Relaxed structures from a DFT study of a neutral Sc atom on Ga's site in H-covered GaN(0001)

They can include metastable forms and reference structures, such as a clean host or a free molecule. Learned potentials proposed many of the starting structures, and made any amorphous part.

A slab (B3F9Ga59H18N60Sc), relaxed in r2SCAN+rVV10 with the first 45 atoms held:
150
Lattice="11.0051 0 0 -5.5026 9.5307 0 0 0 27.5" pbc="T T F"
F 0.544 0.077 6
F 2.546 1.078 6
F 7.915 2.021 6
F 6.047 3.254 6
F 8.049 4.255 6
F 2.412 5.198 6
F 0.545 6.431 6
F 2.546 7.432 6
F -3.091 8.375 6
B 1.834 0 6.457
B 7.337 3.177 6.457
B 1.834 6.354 6.457
H 7.337 0 6.987
H -0.917 1.588 6.987
H 4.586 1.588 6.987
H 1.834 3.177 6.987
H -0.917 4.765 6.987
H 4.585 4.765 6.987
H -3.668 6.354 6.987
H -0.917 7.942 6.987
H 4.585 7.942 6.987
N 1.834 0 7.997
N 7.337 0 7.997
N -0.917 1.588 7.997
N 4.586 1.588 7.997
N 1.834 3.177 7.997
N 7.337 3.177 7.997
N -0.917 4.765 7.997
N 4.585 4.765 7.997
N -3.668 6.354 7.997
N 1.834 6.354 7.997
N -0.917 7.942 7.997
N 4.585 7.942 7.997
Ga 3.668 0 8.635
Ga 9.171 0 8.635
Ga 0.917 1.588 8.635
Ga 6.42 1.588 8.635
Ga -1.834 3.177 8.635
Ga 3.668 3.177 8.635
Ga 0.917 4.765 8.635
Ga 6.42 4.765 8.635
Ga -1.834 6.354 8.635
Ga 3.668 6.354 8.635
Ga -4.585 7.942 8.635
Ga 0.917 7.942 8.635
N 3.675 0.001 10.577
N 9.172 0 10.569
N 0.914 1.594 10.578
N 6.415 1.584 10.578
N -1.828 3.177 10.576
N 3.669 3.177 10.57
N 0.915 4.76 10.578
N 6.414 4.77 10.578
N -1.833 6.354 10.569
N 3.675 6.353 10.577
N 0.913 7.947 10.577
N 6.416 7.938 10.577
Ga 1.836 0 11.214
Ga 7.335 0 11.225
Ga -0.916 1.591 11.229
Ga 4.584 1.588 11.234
Ga 1.835 3.177 11.23
Ga 7.337 3.177 11.215
Ga -0.916 4.763 11.229
Ga 4.584 4.766 11.234
Ga 1.836 6.353 11.214
Ga 7.335 6.353 11.225
Ga -0.917 7.945 11.23
Ga 4.586 7.939 11.23
N 1.837 0 13.162
N 7.337 0 13.161
N -0.918 1.59 13.17
N 4.581 1.589 13.177
N 1.839 3.177 13.169
N 7.339 3.177 13.163
N -0.918 4.764 13.17
N 4.581 4.764 13.177
N -3.668 6.353 13.161
N 1.837 6.353 13.162
N -0.919 7.944 13.17
N 4.584 7.941 13.17
Ga 3.666 -0.001 13.826
Ga 9.168 0 13.809
Ga 0.92 1.589 13.81
Ga 6.421 1.587 13.81
Ga -1.835 3.177 13.822
Ga 3.665 3.177 13.832
Ga 0.92 4.764 13.81
Ga 6.421 4.767 13.809
Ga -1.837 6.353 13.809
Ga 3.666 6.355 13.826
Ga -4.583 7.941 13.807
Ga 0.92 7.943 13.807
N 9.165 0.001 15.743
N 0.92 1.591 15.748
N 6.423 1.582 15.747
N 0.92 4.763 15.748
N 6.423 4.772 15.747
N -1.84 6.353 15.743
N -4.581 7.939 15.744
N 0.921 7.946 15.744
N -1.834 3.177 15.779
N 3.664 3.177 15.777
N 3.668 6.358 15.783
N -1.834 9.526 15.783
Ga 1.806 -0.001 16.396
Ga 4.605 1.6 16.409
Ga 10.101 1.563 16.392
Ga 7.307 3.177 16.388
Ga -0.905 4.791 16.391
Ga 4.605 4.755 16.407
Ga -3.666 6.356 16.437
Ga 1.806 6.355 16.397
Ga -0.9 7.911 16.391
Ga 4.602 7.973 16.391
Ga 1.836 9.529 16.437
Ga 1.82 3.177 16.454
N 10.084 1.564 18.348
N 7.311 3.177 18.341
N -0.922 4.79 18.347
N -3.655 6.368 18.346
N -0.896 7.895 18.346
N 4.606 7.989 18.346
N 1.848 9.516 18.346
N 4.634 1.537 18.365
N 1.77 3.178 18.362
N 4.635 4.816 18.363
N 1.812 6.355 18.354
N -3.691 9.53 18.353
Ga 9.168 3.177 18.622
Ga 3.67 6.394 18.635
Ga -1.833 9.49 18.634
Ga 9.149 0.002 19.115
Ga 6.467 1.547 19.108
Ga 0.897 1.595 19.114
Ga 0.896 4.759 19.115
Ga 6.467 4.807 19.107
Ga -1.857 6.352 19.114
Ga -4.572 7.923 19.11
Ga 0.93 7.962 19.11
Sc 3.659 3.179 19.232
H 9.173 0 20.66
H 0.88 1.543 20.659
H 6.457 1.617 20.653
H 6.458 4.737 20.653
H 0.872 4.812 20.659
H -1.832 6.355 20.66
H 6.414 7.934 20.656
H 0.911 7.951 20.656
H 3.546 3.203 21.068

A slab (B3F9Ga59H18N60Sc), relaxed in r2SCAN+rVV10 with the first 45 atoms held:
150
Lattice="11.0051 0 0 -5.5026 9.5307 0 0 0 27.5" pbc="T T F"
F 0.544 0.077 6
F 2.546 1.078 6
F 7.915 2.021 6
F 6.047 3.254 6
F 8.049 4.255 6
F 2.412 5.198 6
F 0.545 6.431 6
F 2.546 7.432 6
F -3.091 8.375 6
B 1.834 0 6.457
B 7.337 3.177 6.457
B 1.834 6.354 6.457
H 7.337 0 6.987
H -0.917 1.588 6.987
H 4.586 1.588 6.987
H 1.834 3.177 6.987
H -0.917 4.765 6.987
H 4.585 4.765 6.987
H -3.668 6.354 6.987
H -0.917 7.942 6.987
H 4.585 7.942 6.987
N 1.834 0 7.997
N 7.337 0 7.997
N -0.917 1.588 7.997
N 4.586 1.588 7.997
N 1.834 3.177 7.997
N 7.337 3.177 7.997
N -0.917 4.765 7.997
N 4.585 4.765 7.997
N -3.668 6.354 7.997
N 1.834 6.354 7.997
N -0.917 7.942 7.997
N 4.585 7.942 7.997
Ga 3.668 0 8.635
Ga 9.171 0 8.635
Ga 0.917 1.588 8.635
Ga 6.42 1.588 8.635
Ga -1.834 3.177 8.635
Ga 3.668 3.177 8.635
Ga 0.917 4.765 8.635
Ga 6.42 4.765 8.635
Ga -1.834 6.354 8.635
Ga 3.668 6.354 8.635
Ga -4.585 7.942 8.635
Ga 0.917 7.942 8.635
N 3.675 0 10.575
N 9.172 0 10.571
N 0.912 1.595 10.577
N 6.418 1.583 10.577
N -1.828 3.177 10.578
N 3.668 3.178 10.569
N 0.913 4.761 10.58
N 6.415 4.77 10.579
N -1.834 6.353 10.569
N 3.675 6.354 10.578
N 0.915 7.947 10.577
N 6.416 7.936 10.577
Ga 1.834 0 11.211
Ga 7.335 0 11.228
Ga -0.917 1.591 11.233
Ga 4.586 1.587 11.227
Ga 1.833 3.177 11.228
Ga 7.338 3.176 11.216
Ga -0.918 4.763 11.233
Ga 4.585 4.768 11.233
Ga 1.836 6.355 11.216
Ga 7.335 6.354 11.228
Ga -0.917 7.943 11.227
Ga 4.586 7.939 11.233
N 1.835 0 13.155
N 7.337 0 13.166
N -0.918 1.591 13.175
N 4.585 1.589 13.164
N 1.836 3.176 13.166
N 7.34 3.175 13.167
N -0.92 4.764 13.175
N 4.582 4.766 13.176
N -3.667 6.354 13.166
N 1.837 6.355 13.167
N -0.918 7.941 13.163
N 4.585 7.94 13.175
Ga 3.667 0 13.812
Ga 9.168 0 13.813
Ga 0.923 1.585 13.813
Ga 6.417 1.586 13.813
Ga 3.667 3.172 13.817
Ga 9.169 3.177 13.829
Ga 0.919 4.764 13.808
Ga 6.422 4.766 13.808
Ga -1.835 6.359 13.818
Ga 3.667 6.354 13.829
Ga -4.579 7.945 13.813
Ga 0.914 7.944 13.813
N 3.668 0 15.746
N 0.918 4.765 15.749
N 6.42 4.765 15.749
N 9.17 0 15.752
N 0.927 1.587 15.751
N 6.414 1.581 15.751
N -1.834 3.177 15.794
N 3.665 3.168 15.754
N -1.838 6.363 15.754
N 3.668 6.354 15.794
N -4.575 7.944 15.751
N 0.912 7.95 15.751
Ga 1.845 0 16.42
Ga 7.337 0 16.427
Ga -0.892 1.56 16.391
Ga 4.581 1.579 16.419
Ga 1.834 3.177 16.426
Ga 7.3 3.17 16.391
Ga 4.598 4.731 16.391
Ga -0.904 4.8 16.391
Ga -3.669 6.353 16.427
Ga 1.798 6.36 16.391
Ga -0.922 7.951 16.42
Ga 4.61 7.97 16.391
N 1.823 0 18.34
N 7.348 0 18.34
N 4.591 1.598 18.34
N 1.828 3.187 18.34
N 7.331 6.344 18.34
N -0.911 7.933 18.34
N -0.905 1.569 18.36
N 7.314 3.176 18.361
N 4.597 4.745 18.36
N -0.906 4.785 18.36
N 1.811 6.354 18.361
N 4.598 7.961 18.36
Ga -1.834 3.177 18.623
Ga 3.668 6.353 18.624
Ga 9.146 0 19.108
Ga 0.931 1.604 19.07
Ga 6.426 1.569 19.07
Ga 3.648 3.172 19.069
Ga 0.93 4.743 19.108
Ga 6.432 4.787 19.109
Ga -1.854 6.358 19.069
Ga -4.572 7.927 19.07
Ga 0.924 7.962 19.07
Sc 3.668 0 19.208
H 6.336 1.518 20.628
H 1.019 1.551 20.628
H 3.65 3.07 20.627
H -1.853 6.46 20.627
H -4.483 7.979 20.628
H 0.834 8.011 20.628
H 9.175 0 20.658
H 0.915 4.769 20.658
H 6.418 4.762 20.658

A slab (B3F9Ga59H18N60Sc), relaxed in r2SCAN+rVV10 with the first 45 atoms held:
150
Lattice="11.0051 0 0 -5.5026 9.5307 0 0 0 27.5" pbc="T T F"
F 0.544 0.077 6
F 2.546 1.078 6
F 7.915 2.021 6
F 6.047 3.254 6
F 8.049 4.255 6
F 2.412 5.198 6
F 0.545 6.431 6
F 2.546 7.432 6
F -3.091 8.375 6
B 1.834 0 6.457
B 7.337 3.177 6.457
B 1.834 6.354 6.457
H 7.337 0 6.987
H -0.917 1.588 6.987
H 4.586 1.588 6.987
H 1.834 3.177 6.987
H -0.917 4.765 6.987
H 4.585 4.765 6.987
H -3.668 6.354 6.987
H -0.917 7.942 6.987
H 4.585 7.942 6.987
N 1.834 0 7.997
N 7.337 0 7.997
N -0.917 1.588 7.997
N 4.586 1.588 7.997
N 1.834 3.177 7.997
N 7.337 3.177 7.997
N -0.917 4.765 7.997
N 4.585 4.765 7.997
N -3.668 6.354 7.997
N 1.834 6.354 7.997
N -0.917 7.942 7.997
N 4.585 7.942 7.997
Ga 3.668 0 8.635
Ga 9.171 0 8.635
Ga 0.917 1.588 8.635
Ga 6.42 1.588 8.635
Ga -1.834 3.177 8.635
Ga 3.668 3.177 8.635
Ga 0.917 4.765 8.635
Ga 6.42 4.765 8.635
Ga -1.834 6.354 8.635
Ga 3.668 6.354 8.635
Ga -4.585 7.942 8.635
Ga 0.917 7.942 8.635
N 3.676 0.002 10.581
N 9.173 0 10.569
N 0.912 1.592 10.576
N 6.415 1.583 10.582
N -1.826 3.177 10.576
N 3.669 3.176 10.573
N 0.913 4.762 10.577
N 6.416 4.772 10.576
N -1.834 6.354 10.569
N 3.674 6.356 10.576
N 0.913 7.946 10.576
N 6.416 7.937 10.577
Ga 1.834 0 11.214
Ga -0.917 1.59 11.232
Ga 4.586 1.586 11.244
Ga 1.829 3.176 11.223
Ga 7.34 3.179 11.21
Ga -0.917 4.763 11.23
Ga 4.586 4.771 11.226
Ga -3.669 6.355 11.227
Ga 1.835 6.354 11.216
Ga -0.917 7.943 11.23
Ga 4.586 7.94 11.231
Ga 1.834 9.527 11.223
N 4.584 1.588 13.199
N 10.086 1.588 13.175
N 1.824 3.177 13.158
N 7.346 3.184 13.155
N -0.919 4.765 13.17
N 4.586 4.776 13.164
N -3.667 6.354 13.165
N 1.835 6.353 13.166
N -0.918 7.938 13.171
N 4.584 7.941 13.17
N -3.672 9.529 13.162
N 1.841 9.521 13.158
Ga 0.92 1.588 13.816
Ga 6.449 1.586 13.798
Ga -1.831 3.178 13.826
Ga 3.651 3.199 13.803
Ga 0.916 4.766 13.813
Ga 6.422 4.766 13.807
Ga -1.838 6.351 13.818
Ga 3.665 6.358 13.826
Ga 0.918 7.943 13.816
Ga 6.42 7.939 13.814
Ga -1.846 9.513 13.826
Ga 3.668 9.528 13.818
N 6.529 1.581 15.72
N 3.607 3.267 15.723
N 6.419 4.764 15.748
N 0.925 1.589 15.757
N -1.813 3.18 15.784
N 0.903 4.774 15.752
N -1.847 6.336 15.755
N 3.66 6.374 15.784
N 0.914 7.949 15.757
N 6.41 7.923 15.752
N -1.878 9.456 15.775
N 3.683 9.523 15.754
Ga -0.899 1.561 16.401
Sc 4.607 1.624 16.424
Ga 1.81 3.197 16.447
Ga 7.339 3.184 16.393
Ga -0.906 4.789 16.406
Ga 4.591 4.771 16.392
Ga 7.333 6.348 16.443
Ga 1.801 6.355 16.401
Ga -0.913 7.892 16.411
Ga 4.601 7.963 16.406
Ga -3.715 9.508 16.411
Ga 1.863 9.52 16.447
N 10.095 1.557 18.361
N 1.827 3.169 18.362
N 7.305 3.165 18.355
N 4.591 4.732 18.354
N -0.913 4.773 18.364
N 1.803 6.344 18.362
N 7.33 6.343 18.354
N -0.913 7.901 18.369
N 4.59 7.95 18.364
N -3.707 9.514 18.369
N 1.83 9.522 18.361
N 4.579 1.577 18.52
Ga 9.164 3.164 18.642
Ga 3.66 6.342 18.642
Ga -1.854 9.498 18.706
Ga 0.923 1.6 19.118
Ga 0.919 4.736 19.121
Ga 6.425 4.775 19.109
Ga -1.869 6.335 19.121
Ga 6.421 7.903 19.122
Ga 0.924 7.953 19.118
Ga 3.641 9.518 19.12
Ga 6.453 1.554 19.17
Ga 3.621 3.189 19.169
H 0.918 1.579 20.666
H 6.562 1.606 20.712
H 3.612 3.31 20.711
H 6.409 4.746 20.656
H 0.898 4.768 20.667
H -1.849 6.338 20.668
H 0.909 7.938 20.666
H 6.412 7.921 20.669
H 3.679 9.516 20.667

A slab (B3F9Ga59H18N60Sc), relaxed in r2SCAN+rVV10 with the first 45 atoms held:
150
Lattice="11.0051 0 0 -5.5026 9.5307 0 0 0 27.5" pbc="T T F"
F 0.544 0.077 6
F 2.546 1.078 6
F 7.915 2.021 6
F 6.047 3.254 6
F 8.049 4.255 6
F 2.412 5.198 6
F 0.545 6.431 6
F 2.546 7.432 6
F -3.091 8.375 6
B 1.834 0 6.457
B 7.337 3.177 6.457
B 1.834 6.354 6.457
H 7.337 0 6.987
H -0.917 1.588 6.987
H 4.586 1.588 6.987
H 1.834 3.177 6.987
H -0.917 4.765 6.987
H 4.585 4.765 6.987
H -3.668 6.354 6.987
H -0.917 7.942 6.987
H 4.585 7.942 6.987
N 1.834 0 7.997
N 7.337 0 7.997
N -0.917 1.588 7.997
N 4.586 1.588 7.997
N 1.834 3.177 7.997
N 7.337 3.177 7.997
N -0.917 4.765 7.997
N 4.585 4.765 7.997
N -3.668 6.354 7.997
N 1.834 6.354 7.997
N -0.917 7.942 7.997
N 4.585 7.942 7.997
Ga 3.668 0 8.635
Ga 9.171 0 8.635
Ga 0.917 1.588 8.635
Ga 6.42 1.588 8.635
Ga -1.834 3.177 8.635
Ga 3.668 3.177 8.635
Ga 0.917 4.765 8.635
Ga 6.42 4.765 8.635
Ga -1.834 6.354 8.635
Ga 3.668 6.354 8.635
Ga -4.585 7.942 8.635
Ga 0.917 7.942 8.635
N 3.676 -0.001 10.575
N 0.914 1.595 10.582
N 6.417 1.584 10.577
N -1.829 3.177 10.575
N 3.668 3.177 10.574
N 0.915 4.759 10.582
N 6.417 4.77 10.577
N -1.833 6.355 10.569
N 3.676 6.355 10.575
N 0.912 7.948 10.577
N 6.415 7.937 10.577
N 3.669 9.53 10.569
Ga 7.335 0 11.226
Ga 4.587 1.584 11.228
Ga 10.085 1.591 11.228
Ga 1.833 3.177 11.24
Ga 7.338 3.177 11.216
Ga -0.92 4.763 11.228
Ga 4.587 4.77 11.228
Ga 1.837 6.356 11.212
Ga 7.335 6.354 11.225
Ga -0.917 7.945 11.232
Ga 4.586 7.94 11.232
Ga -3.665 9.528 11.212
N 7.338 0 13.161
N 4.589 1.58 13.167
N 10.077 1.589 13.167
N 1.835 3.177 13.192
N 7.34 3.177 13.166
N -0.928 4.765 13.167
N 4.589 4.774 13.167
N -3.667 6.354 13.161
N 1.841 6.362 13.158
N -0.919 7.944 13.174
N 4.584 7.941 13.174
N -3.662 9.522 13.158
Ga 3.666 0.001 13.829
Ga 0.907 1.567 13.803
Ga 6.426 1.586 13.811
Ga -1.835 3.177 13.829
Ga 3.691 3.177 13.808
Ga 0.907 4.786 13.803
Ga 6.426 4.768 13.811
Ga -1.84 6.356 13.816
Ga 3.666 6.353 13.83
Ga -4.583 7.937 13.812
Ga 0.919 7.947 13.811
Ga 3.662 9.528 13.816
N 0.867 1.501 15.727
N 6.445 1.579 15.75
N 3.769 3.177 15.731
N 6.445 4.775 15.75
N 0.867 4.853 15.728
N 6.417 7.916 15.75
N 0.914 7.968 15.75
N 3.665 0.005 15.791
N -1.828 3.177 15.791
N 3.666 6.349 15.791
N -1.855 6.37 15.752
N 3.648 9.514 15.752
Ga 7.337 0 16.449
Ga 10.079 1.54 16.405
Ga 4.633 1.604 16.405
Ga 7.312 3.177 16.399
Ga 4.633 4.75 16.405
Ga -0.926 4.814 16.405
Ga -3.669 6.354 16.449
Ga 1.797 6.387 16.406
Ga -0.904 7.921 16.399
Ga 4.598 7.963 16.399
Ga -3.706 9.498 16.406
Sc 1.834 3.177 16.458
N 7.337 0 18.358
N 4.6 1.61 18.369
N 10.1 1.566 18.368
N 7.312 3.177 18.357
N 4.6 4.744 18.368
N -0.905 4.788 18.368
N -3.668 6.354 18.358
N 1.809 6.356 18.369
N -0.904 7.921 18.357
N 4.598 7.964 18.357
N -3.694 9.529 18.369
N 1.834 3.177 18.496
Ga 3.669 0 18.637
Ga -1.834 3.177 18.637
Ga 3.669 6.354 18.637
Ga 6.438 1.567 19.121
Ga 6.438 4.787 19.121
Ga -1.862 6.359 19.12
Ga 6.43 7.916 19.121
Ga 0.927 7.969 19.121
Ga 3.641 9.526 19.12
Ga 0.918 1.589 19.173
Ga 3.668 3.177 19.173
Ga 0.918 4.765 19.173
H 0.855 1.48 20.715
H 6.435 1.595 20.667
H 3.794 3.177 20.715
H 6.435 4.759 20.667
H 0.855 4.874 20.715
H -1.836 6.37 20.667
H 6.407 7.932 20.667
H 0.904 7.952 20.667
H 3.667 9.515 20.667

A slab (B3F9Ga59H18N60Sc), relaxed in r2SCAN+rVV10 with the first 45 atoms held:
150
Lattice="11.0051 0 0 -5.5026 9.5307 0 0 0 27.5" pbc="T T F"
F 0.544 0.077 6
F 2.546 1.078 6
F 7.915 2.021 6
F 6.047 3.254 6
F 8.049 4.255 6
F 2.412 5.198 6
F 0.545 6.431 6
F 2.546 7.432 6
F -3.091 8.375 6
B 1.834 0 6.457
B 7.337 3.177 6.457
B 1.834 6.354 6.457
H 7.337 0 6.987
H -0.917 1.588 6.987
H 4.586 1.588 6.987
H 1.834 3.177 6.987
H -0.917 4.765 6.987
H 4.585 4.765 6.987
H -3.668 6.354 6.987
H -0.917 7.942 6.987
H 4.585 7.942 6.987
N 1.834 0 7.997
N 7.337 0 7.997
N -0.917 1.588 7.997
N 4.586 1.588 7.997
N 1.834 3.177 7.997
N 7.337 3.177 7.997
N -0.917 4.765 7.997
N 4.585 4.765 7.997
N -3.668 6.354 7.997
N 1.834 6.354 7.997
N -0.917 7.942 7.997
N 4.585 7.942 7.997
Ga 3.668 0 8.635
Ga 9.171 0 8.635
Ga 0.917 1.588 8.635
Ga 6.42 1.588 8.635
Ga -1.834 3.177 8.635
Ga 3.668 3.177 8.635
Ga 0.917 4.765 8.635
Ga 6.42 4.765 8.635
Ga -1.834 6.354 8.635
Ga 3.668 6.354 8.635
Ga -4.585 7.942 8.635
Ga 0.917 7.942 8.635
N 9.172 0 10.569
N 0.906 1.585 10.573
N 6.426 1.582 10.573
N -1.827 3.177 10.579
N 3.669 3.177 10.592
N 0.907 4.769 10.573
N 6.426 4.772 10.573
N -1.833 6.354 10.569
N 3.672 6.364 10.572
N 0.913 7.947 10.58
N 6.416 7.937 10.58
N -1.831 9.521 10.572
Ga 1.835 0 11.219
Ga 4.6 1.561 11.219
Ga 10.083 1.589 11.236
Ga 1.804 3.177 11.214
Ga 7.339 3.177 11.219
Ga -0.922 4.765 11.235
Ga 4.6 4.793 11.219
Ga -3.666 6.357 11.231
Ga 1.836 6.354 11.219
Ga -0.916 7.939 11.235
Ga 4.587 7.945 11.236
Ga 1.837 9.527 11.231
N 4.64 1.49 13.145
N 1.721 3.177 13.136
N 4.64 4.864 13.145
N 1.84 0.005 13.172
N 10.064 1.585 13.178
N 7.335 3.177 13.172
N -0.941 4.769 13.177
N 1.84 6.349 13.172
N -3.651 6.371 13.169
N -0.912 7.922 13.177
N 4.591 7.963 13.178
N 1.851 9.514 13.169
Ga 9.168 0 13.829
Ga 0.888 1.58 13.818
Ga 6.446 1.564 13.818
Sc 3.665 3.177 13.795
Ga 9.165 3.177 13.835
Ga 0.888 4.773 13.818
Ga 6.446 4.789 13.818
Ga -1.837 6.354 13.829
Ga 3.676 6.385 13.835
Ga -4.58 7.945 13.819
Ga 0.922 7.939 13.819
Ga -1.827 9.499 13.835
N 9.167 0 15.766
N 0.919 1.593 15.762
N 6.425 1.581 15.761
N -1.834 3.177 15.795
N 3.666 3.177 15.848
N 0.919 4.761 15.762
N 6.425 4.772 15.761
N -1.838 6.354 15.766
N 3.672 6.356 15.797
N -4.581 7.939 15.76
N 0.922 7.945 15.76
N -1.831 9.529 15.797
Ga 1.808 0.001 16.411
Ga -0.903 1.563 16.413
Ga 4.609 1.605 16.436
Ga 7.308 3.177 16.409
Ga 4.608 4.749 16.436
Ga -0.903 4.79 16.413
Ga 1.808 6.353 16.411
Ga -0.899 7.916 16.413
Ga 4.603 7.969 16.413
Ga 1.825 3.177 16.481
Ga -3.666 6.356 16.457
Ga 1.836 9.528 16.457
N 1.81 0.001 18.371
N 4.602 1.6 18.394
N 10.099 1.568 18.372
N 1.824 3.177 18.389
N 7.31 3.177 18.368
N -0.906 4.786 18.371
N 4.602 4.754 18.394
N -3.668 6.355 18.367
N 1.81 6.352 18.371
N -0.904 7.919 18.37
N 4.599 7.966 18.37
N 1.835 9.529 18.367
Ga 9.168 3.177 18.647
Ga 3.667 6.359 18.659
Ga -1.835 9.525 18.659
Ga 9.145 0 19.126
Ga 0.925 1.606 19.138
Ga 6.44 1.565 19.136
Ga 3.643 3.177 19.133
Ga 0.925 4.747 19.137
Ga 6.44 4.789 19.136
Ga -1.86 6.353 19.126
Ga -4.573 7.921 19.126
Ga 0.93 7.964 19.126
H 0.904 1.565 20.684
H 6.449 1.595 20.683
H 3.672 3.177 20.681
H 0.904 4.788 20.684
H 6.449 4.759 20.683
H -1.832 6.356 20.673
H -4.587 7.944 20.673
H 0.916 7.94 20.673
H 3.671 9.528 20.673

A slab (B3F9Ga59H18N60Sc), relaxed in r2SCAN+rVV10 with the first 45 atoms held:
150
Lattice="11.0051 0 0 -5.5026 9.5307 0 0 0 27.5" pbc="T T F"
F 0.544 0.077 6
F 2.546 1.078 6
F 7.915 2.021 6
F 6.047 3.254 6
F 8.049 4.255 6
F 2.412 5.198 6
F 0.545 6.431 6
F 2.546 7.432 6
F -3.091 8.375 6
B 1.834 0 6.457
B 7.337 3.177 6.457
B 1.834 6.354 6.457
H 7.337 0 6.987
H -0.917 1.588 6.987
H 4.586 1.588 6.987
H 1.834 3.177 6.987
H -0.917 4.765 6.987
H 4.585 4.765 6.987
H -3.668 6.354 6.987
H -0.917 7.942 6.987
H 4.585 7.942 6.987
N 1.834 0 7.997
N 7.337 0 7.997
N -0.917 1.588 7.997
N 4.586 1.588 7.997
N 1.834 3.177 7.997
N 7.337 3.177 7.997
N -0.917 4.765 7.997
N 4.585 4.765 7.997
N -3.668 6.354 7.997
N 1.834 6.354 7.997
N -0.917 7.942 7.997
N 4.585 7.942 7.997
Ga 3.668 0 8.635
Ga 9.171 0 8.635
Ga 0.917 1.588 8.635
Ga 6.42 1.588 8.635
Ga -1.834 3.177 8.635
Ga 3.668 3.177 8.635
Ga 0.917 4.765 8.635
Ga 6.42 4.765 8.635
Ga -1.834 6.354 8.635
Ga 3.668 6.354 8.635
Ga -4.585 7.942 8.635
Ga 0.917 7.942 8.635
N 3.674 0 10.597
N 9.172 0 10.572
N 0.907 1.6 10.574
N 6.425 1.585 10.574
N -1.828 3.177 10.576
N 3.666 3.185 10.566
N 0.913 4.761 10.58
N 6.416 4.77 10.58
N -1.836 6.346 10.566
N 3.675 6.354 10.576
N 0.922 7.946 10.574
N 6.41 7.93 10.574
Ga 1.811 0 11.204
Ga 7.336 0 11.229
Ga 4.597 1.607 11.221
Ga 10.083 1.592 11.234
Ga 1.833 3.177 11.229
Ga 7.341 3.18 11.217
Ga -0.916 4.759 11.234
Ga 4.587 4.772 11.234
Ga 1.839 6.351 11.218
Ga 7.335 6.353 11.229
Ga -0.905 7.924 11.221
Ga 4.581 7.939 11.234
N 1.735 0 13.138
N 4.634 1.676 13.147
N -0.868 7.855 13.148
N 7.333 0 13.171
N 10.065 1.594 13.176
N 1.838 3.173 13.171
N 7.354 3.193 13.167
N -0.912 4.743 13.176
N 4.59 4.787 13.176
N 1.851 6.338 13.167
N -3.665 6.358 13.171
N 4.562 7.937 13.176
Sc 3.666 0 13.844
Ga 9.163 0 13.822
Ga 0.889 1.598 13.815
Ga 6.445 1.609 13.815
Ga 3.673 3.208 13.82
Ga 9.169 3.177 13.838
Ga 0.922 4.76 13.817
Ga 6.424 4.77 13.817
Ga -1.829 6.323 13.82
Ga 3.667 6.354 13.839
Ga 0.942 7.921 13.815
Ga 6.392 7.933 13.815
N 9.165 0 15.76
N 0.917 1.593 15.758
N 6.425 1.587 15.758
N -1.834 3.177 15.797
N 3.665 3.18 15.761
N 0.921 4.76 15.757
N 6.423 4.771 15.757
N -1.838 6.35 15.761
N 3.668 6.354 15.797
N 0.923 7.944 15.758
N 6.419 7.937 15.758
N 3.668 0 15.93
Ga 1.778 0 16.443
Ga 4.614 1.636 16.442
Ga 10.099 1.564 16.411
Ga 7.31 3.18 16.411
Ga 4.602 4.744 16.411
Ga -0.9 4.786 16.411
Ga 1.807 6.35 16.411
Ga -0.889 7.894 16.442
Ga 4.596 7.967 16.411
Ga 7.336 0 16.454
Ga 1.835 3.176 16.454
Ga -3.668 6.355 16.454
N 1.794 0 18.394
N 7.334 0 18.365
N 4.606 1.623 18.395
N 10.099 1.567 18.368
N 1.836 3.174 18.365
N 7.313 3.178 18.368
N 4.599 4.746 18.367
N -0.904 4.785 18.368
N -3.667 6.356 18.365
N 1.81 6.352 18.368
N -0.897 7.908 18.394
N 4.596 7.963 18.368
Ga 3.668 0 18.599
Ga -1.834 3.177 18.646
Ga 3.668 6.354 18.646
Ga 9.144 0 19.123
Ga 0.925 1.615 19.138
Ga 6.439 1.569 19.138
Ga 3.642 3.184 19.137
Ga 0.931 4.742 19.123
Ga 6.433 4.789 19.123
Ga -1.86 6.347 19.136
Ga 6.427 7.916 19.137
Ga 0.936 7.962 19.137
H 9.176 0 20.669
H 0.897 1.614 20.684
H 6.453 1.593 20.684
H 3.657 3.208 20.683
H 0.915 4.77 20.67
H 6.417 4.761 20.67
H -1.846 6.323 20.683
H 0.95 7.937 20.683
H 6.399 7.917 20.683
